Relaxed surfaces of VNi2Bi (P4/nmm)

Miller indices refer to the conventional cell with roughly a = 3.7 Å, c = 9.6 Å. A slab's termination, or an adsorbate's site, needn't be the most stable one. Unless it was free, the lattice is the bulk crystal's, which may come from another functional.

A (001) slab (2 Bi, 4 Ni and 2 V atoms), relaxed in RPBE:
8
Lattice="3.5387 0 0 0 3.5387 0 0 0 22.4047" pbc="T T F"
Bi 1.769 0 7.25
Ni 0 0 9.331
Ni 1.769 1.769 9.331
V 0 1.769 11.105
V 1.769 0 11.3
Ni 0 0 13.074
Ni 1.769 1.769 13.074
Bi 0 1.769 15.155

A (001) slab with H added as an adsorbate (8 Bi, 1 H, 16 Ni and 8 V atoms), relaxed in RPBE with the first 16 atoms held:
33
Lattice="7.0773 0 0 0 7.0773 0 0 0 22.4047" pbc="T T F"
Bi 1.769 0 6
Bi 5.308 0 6
Bi 1.769 3.539 6
Bi 5.308 3.539 6
Ni 0 0 8.081
Ni 3.539 0 8.081
Ni 1.769 1.769 8.081
Ni 5.308 1.769 8.081
Ni 0 3.539 8.081
Ni 3.539 3.539 8.081
Ni 1.769 5.308 8.081
Ni 5.308 5.308 8.081
V 0 1.769 9.855
V 3.539 1.769 9.855
V 0 5.308 9.855
V 3.539 5.308 9.855
V 1.769 0 10.016
V 5.308 0 10.022
V 1.769 3.539 10.022
V 5.308 3.539 10.03
Ni 3.556 0 11.849
Ni 7.06 0 11.849
Ni 1.769 1.786 11.849
Ni 5.308 1.766 11.818
Ni 0.004 3.539 11.818
Ni 3.535 3.539 11.818
Ni 1.769 5.291 11.849
Ni 5.308 5.312 11.818
H 1.769 0 12.013
Bi 3.581 1.811 13.937
Bi 7.035 1.811 13.937
Bi 3.581 5.266 13.937
Bi 7.035 5.266 13.937

A (001) slab with OH added as an adsorbate (8 Bi, 1 H, 16 Ni, 1 O and 8 V atoms), relaxed in RPBE with the first 16 atoms held:
34
Lattice="7.0773 0 0 0 7.0773 0 0 0 22.4047" pbc="T T F"
Bi 1.769 0 6
Bi 5.308 0 6
Bi 1.769 3.539 6
Bi 5.308 3.539 6
Ni 0 0 8.081
Ni 3.539 0 8.081
Ni 1.769 1.769 8.081
Ni 5.308 1.769 8.081
Ni 0 3.539 8.081
Ni 3.539 3.539 8.081
Ni 1.769 5.308 8.081
Ni 5.308 5.308 8.081
V 0 1.769 9.855
V 3.539 1.769 9.855
V 0 5.308 9.855
V 3.539 5.308 9.855
V 1.768 3.533 10.045
V 5.302 7.076 10.045
V 1.771 0.002 10.06
V 5.312 3.543 10.06
Ni 0.009 0.002 11.794
Ni 1.768 1.756 11.819
Ni 5.307 1.762 11.827
Ni 0.007 3.543 11.838
Ni 3.531 3.538 11.827
Ni 1.772 5.317 11.794
Ni 5.312 5.315 11.838
Ni 3.525 7.076 11.819
Bi 3.545 1.776 13.901
Bi 7.055 1.78 13.904
Bi 3.55 5.285 13.904
Bi 7.028 5.259 13.95
O 5.623 3.854 15.388
H 5.788 4.019 16.335

A (001) slab with OH added as an adsorbate (8 Bi, 1 H, 16 Ni, 1 O and 8 V atoms), relaxed in RPBE with the first 16 atoms held:
34
Lattice="7.0773 0 0 0 7.0773 0 0 0 22.4047" pbc="T T F"
Bi 1.769 0 6
Bi 5.308 0 6
Bi 1.769 3.539 6
Bi 5.308 3.539 6
Ni 0 0 8.081
Ni 3.539 0 8.081
Ni 1.769 1.769 8.081
Ni 5.308 1.769 8.081
Ni 0 3.539 8.081
Ni 3.539 3.539 8.081
Ni 1.769 5.308 8.081
Ni 5.308 5.308 8.081
V 0 1.769 9.855
V 3.539 1.769 9.855
V 0 5.308 9.855
V 3.539 5.308 9.855
V 5.299 0 10.046
V 1.767 3.539 10.048
V 1.774 0 10.058
V 5.314 3.539 10.059
Ni 0.007 0 11.775
Ni 3.526 0 11.824
Ni 1.769 1.759 11.812
Ni 5.311 1.76 11.835
Ni 0.005 3.539 11.839
Ni 3.533 3.539 11.825
Ni 1.769 5.319 11.813
Ni 5.311 5.317 11.835
Bi 3.542 1.776 13.9
Bi 7.035 1.797 13.933
Bi 3.542 5.302 13.9
Bi 7.035 5.281 13.932
O 5.916 3.534 15.421
H 6.234 3.532 16.343
